Relaxed structures: Pmc21 InGaN2(010) [wurtzite (10-10)] on R-3 CaPdF6(01-12)

3 cells of InGaN2(010) on 2 of CaPdF6(01-12), with [001] along [01-1-1]; the film is strained by +4.7% and +0.9% in the plane and −1.7% along its normal. The learned potential PET-MAD placed the film on the substrate, for up to three pairs of terminations. DFT then relaxed up to 6 Å on each side of the interface, with the rest of the substrate held and the rest of the film rigid, and the same atoms of each slab alone.

The interface (10 Ca, 60 F, 24 Ga, 24 In, 48 N and 10 Pd atoms), relaxed in r2SCAN+rVV10:
176
Lattice="0 5.7043 0 -10.1161 0 0 0 0 53.76" pbc="T T F"
F -6.681 5.679 6.51
F -1.623 5.679 6.51
F -9.078 0.579 7.527
F -4.02 0.579 7.527
F -8.258 3.657 7.502
F -3.2 3.657 7.502
Pd -7.537 5.327 8.143
Pd -2.479 5.327 8.143
Ca -10.022 2.443 8.27
Ca -4.964 2.443 8.27
F -6.835 1.287 8.786
F -1.777 1.287 8.786
F -6.002 4.363 8.754
F -0.944 4.363 8.754
F -8.384 4.961 9.858
F -3.326 4.961 9.858
F -9.229 2.137 10.3
F -4.171 2.137 10.3
F -5.749 0.155 11.345
F -0.691 0.155 11.345
F -6.587 2.762 11.295
F -1.529 2.762 11.295
Pd -5.058 1.829 11.968
Pd 0 1.829 11.968
Ca -7.587 4.681 11.968
Ca -2.529 4.681 11.968
F -8.572 0.909 12.627
F -3.514 0.909 12.627
F -9.428 3.507 12.58
F -4.369 3.507 12.58
F -5.913 1.52 13.652
F -0.855 1.52 13.652
F -6.732 4.38 14.046
F -1.674 4.38 14.046
F -8.276 2.394 15.118
F -3.218 2.394 15.118
F -9.131 4.991 15.07
F -4.073 4.991 15.07
Ca -5.058 1.219 15.73
Ca 0 1.219 15.73
Pd -7.587 4.071 15.73
Pd -2.529 4.071 15.73
F -6.899 0.045 16.343
F -1.84 0.045 16.343
F -6.043 3.152 16.39
F -0.985 3.152 16.39
F -8.442 3.762 17.415
F -3.384 3.762 17.415
F -9.261 0.919 17.809
F -4.203 0.919 17.809
F -6.602 1.529 18.833
F -1.544 1.529 18.833
F -5.747 4.636 18.881
F -0.689 4.636 18.881
Pd -5.05 0.604 19.488
Pd -0.005 0.618 19.476
Ca -7.593 3.471 19.454
Ca -2.485 3.464 19.562
F -9.475 2.323 20.046
F -4.335 2.271 20.079
F -8.574 5.408 20.129
F -3.491 5.398 20.098
F -0.935 0.346 21.119
F -5.855 0.288 21.205
F -7.087 2.91 21.549
F -1.704 3.535 21.823
F -4.444 3.713 22.232
F -3.145 1.06 22.537
F -9.268 1.527 22.705
F -9.154 4.276 22.805
Pd -7.966 2.829 23.231
Pd -2.997 2.864 23.222
Ca -0.796 5.658 23.297
Ca -5.086 5.631 23.367
F -6.87 1.359 23.799
F -6.697 4.099 23.934
F -2.824 4.618 24.001
F -1.458 2.1 24.387
F -4.508 2.207 24.494
F -8.804 2.783 24.945
N -4.809 5.539 26.028
N -1.365 5.534 26.07
Ga -4.793 1.685 26.327
N -8.21 5.577 26.328
Ga -1.432 1.673 26.359
Ga -8.2 1.707 26.453
In -3.103 4.653 26.913
N -3.108 2.447 27.012
N -6.475 2.452 27.01
In -6.465 4.638 26.953
N -9.922 2.431 27.144
In -9.887 4.609 27.077
In -6.476 1.758 29.108
In -3.116 1.765 29.101
N -6.476 5.25 29.138
N -3.114 5.252 29.102
In -9.875 1.736 29.187
N -9.87 5.244 29.202
Ga -8.158 4.641 30.011
Ga -4.788 4.649 29.996
Ga -1.456 4.64 30.015
N -8.162 2.639 30.117
N -4.796 2.644 30.115
N -1.452 2.646 30.135
N -8.172 5.494 31.791
N -4.8 5.494 31.791
N -1.428 5.494 31.791
Ga -8.172 1.79 31.876
Ga -4.8 1.79 31.876
Ga -1.428 1.79 31.876
N -9.858 2.409 32.755
N -6.486 2.409 32.755
N -3.114 2.409 32.755
In -9.858 4.632 32.822
In -6.486 4.632 32.822
In -3.114 4.632 32.822
In -9.858 1.78 34.831
In -6.486 1.78 34.831
In -3.114 1.78 34.831
N -9.858 5.261 34.898
N -6.486 5.261 34.898
N -3.114 5.261 34.898
Ga -8.172 4.641 35.777
Ga -4.8 4.641 35.777
Ga -1.428 4.641 35.777
N -8.172 2.641 35.861
N -4.8 2.641 35.861
N -1.428 2.641 35.861
N -8.172 5.494 37.542
N -4.8 5.494 37.542
N -1.428 5.494 37.542
Ga -8.172 1.79 37.627
Ga -4.8 1.79 37.627
Ga -1.428 1.79 37.627
N -9.858 2.409 38.505
N -6.486 2.409 38.505
N -3.114 2.409 38.505
In -9.858 4.632 38.572
In -6.486 4.632 38.572
In -3.114 4.632 38.572
In -9.858 1.78 40.581
In -6.486 1.78 40.581
In -3.114 1.78 40.581
N -9.858 5.261 40.648
N -6.486 5.261 40.648
N -3.114 5.261 40.648
Ga -8.172 4.641 41.527
Ga -4.8 4.641 41.527
Ga -1.428 4.641 41.527
N -8.172 2.641 41.611
N -4.8 2.641 41.611
N -1.428 2.641 41.611
N -8.174 5.494 43.3
N -4.802 5.494 43.3
N -1.43 5.494 43.3
Ga -8.172 1.8 43.388
Ga -4.8 1.8 43.388
Ga -1.428 1.8 43.388
N -9.858 2.392 44.248
N -6.486 2.392 44.248
N -3.114 2.392 44.248
In -9.86 4.596 44.271
In -6.488 4.596 44.271
In -3.116 4.596 44.271
In -9.858 1.817 46.405
In -6.486 1.817 46.405
In -3.114 1.817 46.405
N -9.86 5.324 46.428
N -6.488 5.324 46.428
N -3.116 5.324 46.428
Ga -8.174 4.493 46.94
Ga -4.802 4.493 46.94
Ga -1.43 4.493 46.94
N -8.173 2.707 47.224
N -4.801 2.707 47.224
N -1.429 2.707 47.224

The strained slab of Pmc21 InGaN2(010) [wurtzite (10-10)] alone (24 Ga, 24 In and 48 N atoms), relaxed in r2SCAN+rVV10:
96
Lattice="0 5.7043 0 -10.1161 0 0 0 0 34.56" pbc="T T F"
N -8.162 5.555 6.75
N -4.79 5.555 6.75
N -1.418 5.555 6.75
Ga -8.162 1.632 7.052
Ga -4.79 1.632 7.053
Ga -1.418 1.632 7.053
N -9.848 2.473 7.562
N -6.476 2.473 7.562
N -3.104 2.473 7.562
In -9.848 4.663 7.574
In -6.476 4.663 7.574
In -3.104 4.663 7.574
In -9.848 1.754 9.712
In -6.476 1.754 9.712
In -3.104 1.754 9.712
N -9.848 5.258 9.736
N -6.476 5.259 9.736
N -3.104 5.259 9.735
Ga -8.162 4.662 10.591
Ga -4.79 4.662 10.591
Ga -1.418 4.662 10.591
N -8.162 2.652 10.684
N -4.79 2.652 10.684
N -1.418 2.652 10.684
N -8.162 5.502 12.37
N -4.79 5.502 12.37
N -1.418 5.502 12.37
Ga -8.161 1.797 12.455
Ga -4.789 1.797 12.455
Ga -1.417 1.797 12.455
N -9.848 2.417 13.333
N -6.475 2.417 13.333
N -3.103 2.417 13.333
In -9.848 4.639 13.4
In -6.476 4.639 13.4
In -3.104 4.639 13.4
In -9.848 1.787 15.409
In -6.476 1.787 15.409
In -3.104 1.787 15.409
N -9.848 5.268 15.477
N -6.476 5.268 15.477
N -3.104 5.268 15.477
N -8.162 2.648 16.439
N -4.79 2.648 16.439
N -1.417 2.648 16.439
Ga -8.162 4.648 16.355
Ga -4.79 4.648 16.355
Ga -1.418 4.648 16.355
N -8.162 5.502 18.12
N -4.79 5.502 18.12
N -1.418 5.502 18.12
Ga -8.161 1.797 18.205
Ga -4.789 1.797 18.205
Ga -1.417 1.797 18.205
N -9.848 2.417 19.083
N -6.475 2.417 19.083
N -3.103 2.417 19.083
In -9.848 4.639 19.151
In -6.476 4.639 19.151
In -3.104 4.639 19.151
In -9.848 1.787 21.159
In -6.476 1.787 21.159
In -3.104 1.787 21.159
N -9.848 5.268 21.227
N -6.476 5.268 21.227
N -3.104 5.268 21.227
Ga -8.162 4.648 22.105
Ga -4.79 4.648 22.105
Ga -1.418 4.648 22.105
N -8.162 2.648 22.189
N -4.79 2.648 22.189
N -1.417 2.648 22.189
N -8.164 5.502 23.878
N -4.792 5.502 23.878
N -1.42 5.502 23.878
Ga -8.162 1.807 23.967
Ga -4.79 1.807 23.967
Ga -1.417 1.807 23.967
N -9.848 2.399 24.826
N -6.476 2.399 24.826
N -3.104 2.399 24.826
In -9.85 4.603 24.849
In -6.478 4.603 24.849
In -3.106 4.603 24.849
In -9.847 1.825 26.983
In -6.475 1.825 26.983
In -3.103 1.825 26.983
N -9.85 5.331 27.006
N -6.478 5.331 27.006
N -3.106 5.331 27.006
Ga -8.164 4.5 27.519
Ga -4.792 4.5 27.519
Ga -1.42 4.5 27.519
N -8.162 2.714 27.803
N -4.79 2.714 27.803
N -1.418 2.714 27.803

The interface (10 Ca, 60 F, 24 Ga, 24 In, 48 N and 10 Pd atoms), relaxed in r2SCAN+rVV10:
176
Lattice="0 5.7043 0 -10.1161 0 0 0 0 53.76" pbc="T T F"
F -6.681 5.679 6.622
F -1.623 5.679 6.622
F -9.078 0.579 7.639
F -4.02 0.579 7.639
F -8.258 3.657 7.614
F -3.2 3.657 7.614
Pd -7.537 5.327 8.255
Pd -2.479 5.327 8.255
Ca -10.022 2.443 8.382
Ca -4.964 2.443 8.382
F -6.835 1.287 8.898
F -1.777 1.287 8.898
F -6.002 4.363 8.866
F -0.944 4.363 8.866
F -8.384 4.961 9.97
F -3.326 4.961 9.97
F -9.229 2.137 10.412
F -4.171 2.137 10.412
F -6.587 2.762 11.407
F -1.529 2.762 11.407
F -5.749 0.155 11.457
F -0.691 0.155 11.457
Pd -5.058 1.829 12.08
Pd 0 1.829 12.08
Ca -7.587 4.681 12.08
Ca -2.529 4.681 12.08
F -8.572 0.909 12.74
F -3.514 0.909 12.74
F -9.428 3.507 12.692
F -4.369 3.507 12.692
F -5.913 1.52 13.764
F -0.855 1.52 13.764
F -6.732 4.38 14.158
F -1.674 4.38 14.158
F -8.276 2.394 15.23
F -3.218 2.394 15.23
F -9.131 4.991 15.183
F -4.073 4.991 15.183
Ca -5.058 1.219 15.842
Ca 0 1.219 15.842
Pd -7.587 4.071 15.842
Pd -2.529 4.071 15.842
F -6.899 0.045 16.455
F -1.84 0.045 16.455
F -6.043 3.152 16.502
F -0.985 3.152 16.502
F -8.442 3.762 17.527
F -3.384 3.762 17.527
F -9.261 0.919 17.921
F -4.203 0.919 17.921
F -6.602 1.529 18.945
F -1.544 1.529 18.945
F -5.747 4.636 18.993
F -0.689 4.636 18.993
Pd -5.049 0.614 19.598
Pd 0 0.603 19.598
Ca -7.566 3.452 19.607
Ca -2.517 3.47 19.601
F -9.433 2.297 20.174
F -4.37 2.3 20.166
F -8.563 5.373 20.193
F -3.447 5.457 20.158
F -0.849 0.239 21.285
F -5.86 0.326 21.325
F -1.65 2.82 21.648
F -6.731 3.362 21.764
F -4.063 3.976 22.152
F -8.419 1.108 22.387
F -3.632 1.268 22.793
F -9.365 3.908 22.769
Pd -7.784 2.723 23.246
Pd -2.794 2.956 23.163
Ca -0.09 0.128 23.428
Ca -5.21 5.449 23.466
F -1.989 4.619 23.691
F -6.291 1.595 24.324
F -1.486 1.934 24.27
F -7.073 4.242 24.304
F -4.084 3.253 24.604
F -8.932 1.984 24.709
N -3.947 5.703 26.206
N -0.5 5.686 26.201
In -7.254 2.149 26.348
In -3.907 2.085 26.417
In -0.512 2.104 26.355
N -7.265 0.033 26.56
Ga -2.222 5.094 26.963
Ga -9.001 5.073 27.103
Ga -5.54 5.076 27.128
N -2.201 3.099 27.209
N -8.958 3.101 27.264
N -5.581 3.096 27.268
N -2.21 0.252 28.837
N -8.968 0.26 28.925
N -5.568 0.256 28.945
Ga -5.586 2.247 29.04
Ga -2.201 2.247 29
Ga -8.956 2.253 29.027
N -7.271 2.876 29.882
N -3.884 2.872 29.87
N -0.531 2.874 29.877
In -7.273 5.095 29.919
In -3.862 5.093 29.913
In -0.553 5.093 29.907
In -7.263 2.229 31.938
In -3.891 2.229 31.938
In -0.519 2.229 31.938
N -7.263 0.005 32.005
N -3.891 0.005 32.005
N -0.519 0.005 32.005
Ga -8.949 5.09 32.884
Ga -5.577 5.09 32.884
Ga -2.205 5.09 32.884
N -8.949 3.09 32.968
N -5.577 3.09 32.968
N -2.205 3.09 32.968
N -8.95 0.239 34.649
N -5.577 0.239 34.649
N -2.205 0.239 34.649
Ga -8.949 2.239 34.733
Ga -5.577 2.239 34.733
Ga -2.205 2.239 34.733
N -7.263 2.858 35.611
N -3.891 2.858 35.611
N -0.519 2.858 35.611
In -7.263 5.081 35.679
In -3.891 5.081 35.679
In -0.519 5.081 35.679
In -7.263 2.229 37.688
In -3.891 2.229 37.688
In -0.519 2.229 37.688
N -7.263 0.005 37.755
N -3.891 0.005 37.755
N -0.519 0.005 37.755
Ga -8.949 5.09 38.634
Ga -5.577 5.09 38.634
Ga -2.205 5.09 38.634
N -8.949 3.09 38.718
N -5.577 3.09 38.718
N -2.205 3.09 38.718
N -8.95 0.239 40.399
N -5.577 0.239 40.399
N -2.205 0.239 40.399
Ga -8.949 2.239 40.484
Ga -5.577 2.239 40.484
Ga -2.205 2.239 40.484
N -7.263 2.858 41.362
N -3.891 2.858 41.362
N -0.519 2.858 41.362
In -7.263 5.081 41.429
In -3.891 5.081 41.429
In -0.519 5.081 41.429
N -7.264 0.021 43.502
N -3.892 0.021 43.502
N -0.52 0.021 43.502
In -7.262 2.251 43.452
In -3.89 2.251 43.452
In -0.518 2.251 43.452
Ga -8.95 5.079 44.313
Ga -5.578 5.079 44.313
Ga -2.206 5.079 44.313
N -8.949 3.099 44.47
N -5.577 3.099 44.47
N -2.205 3.099 44.47
N -8.95 0.219 46.151
N -5.578 0.219 46.151
N -2.206 0.219 46.151
Ga -8.949 2.223 46.327
Ga -5.577 2.223 46.327
Ga -2.204 2.223 46.327
In -7.264 4.845 46.864
In -3.892 4.845 46.864
In -0.52 4.845 46.864
N -7.264 2.802 47.093
N -3.892 2.802 47.093
N -0.52 2.802 47.093

The strained slab of Pmc21 InGaN2(010) [wurtzite (10-10)] alone (24 Ga, 24 In and 48 N atoms), relaxed in r2SCAN+rVV10:
96
Lattice="0 5.7043 0 -10.1161 0 0 0 0 34.56" pbc="T T F"
N -7.248 5.662 6.886
N -3.876 5.662 6.886
N -0.504 5.662 6.886
In -7.248 2.011 7.073
In -3.876 2.011 7.073
In -0.504 2.011 7.073
Ga -8.934 5.08 7.64
Ga -5.562 5.08 7.639
Ga -2.19 5.08 7.639
N -8.934 3.075 7.811
N -5.562 3.075 7.811
N -2.19 3.075 7.811
N -8.934 0.241 9.502
N -5.562 0.241 9.501
N -2.19 0.241 9.501
Ga -8.934 2.222 9.639
Ga -5.562 2.222 9.639
Ga -2.19 2.222 9.639
N -7.248 2.871 10.461
N -3.876 2.871 10.461
N -0.504 2.871 10.461
In -7.248 5.098 10.51
In -3.876 5.098 10.51
In -0.504 5.098 10.51
In -7.248 2.227 12.535
In -3.876 2.227 12.535
In -0.504 2.227 12.535
N -7.248 0.003 12.603
N -3.876 0.003 12.603
N -0.504 0.003 12.603
Ga -8.934 5.088 13.481
Ga -5.562 5.088 13.481
Ga -2.19 5.088 13.481
N -8.934 3.088 13.565
N -5.562 3.088 13.565
N -2.19 3.088 13.565
N -8.934 0.237 15.246
N -5.562 0.237 15.246
N -2.19 0.237 15.246
Ga -8.933 2.236 15.331
Ga -5.561 2.236 15.331
Ga -2.189 2.236 15.331
N -7.248 2.856 16.209
N -3.875 2.856 16.209
N -0.503 2.856 16.209
In -7.248 5.079 16.276
In -3.876 5.079 16.276
In -0.503 5.079 16.276
In -7.248 2.227 18.285
In -3.876 2.227 18.285
In -0.504 2.227 18.285
N -7.248 0.003 18.353
N -3.876 0.003 18.353
N -0.504 0.003 18.353
Ga -8.934 5.088 19.231
Ga -5.562 5.088 19.231
Ga -2.19 5.088 19.231
N -8.934 3.088 19.315
N -5.562 3.088 19.315
N -2.19 3.088 19.315
N -8.934 0.237 20.996
N -5.562 0.237 20.996
N -2.19 0.237 20.996
Ga -8.933 2.236 21.081
Ga -5.561 2.236 21.081
Ga -2.189 2.236 21.081
N -7.248 2.856 21.959
N -3.875 2.856 21.959
N -0.503 2.856 21.959
In -7.248 5.079 22.026
In -3.876 5.079 22.026
In -0.503 5.079 22.026
In -7.247 2.248 24.049
In -3.875 2.248 24.049
In -0.503 2.248 24.049
N -7.249 0.018 24.1
N -3.877 0.018 24.1
N -0.504 0.018 24.1
Ga -8.934 5.076 24.91
Ga -5.562 5.076 24.91
Ga -2.19 5.076 24.91
N -8.934 3.097 25.067
N -5.562 3.097 25.067
N -2.19 3.097 25.067
N -8.935 0.217 26.748
N -5.563 0.217 26.748
N -2.191 0.217 26.748
Ga -8.933 2.22 26.924
Ga -5.561 2.22 26.924
Ga -2.189 2.22 26.924
In -7.249 4.842 27.462
In -3.877 4.842 27.462
In -0.504 4.842 27.462
N -7.248 2.8 27.69
N -3.876 2.8 27.69
N -0.504 2.8 27.69
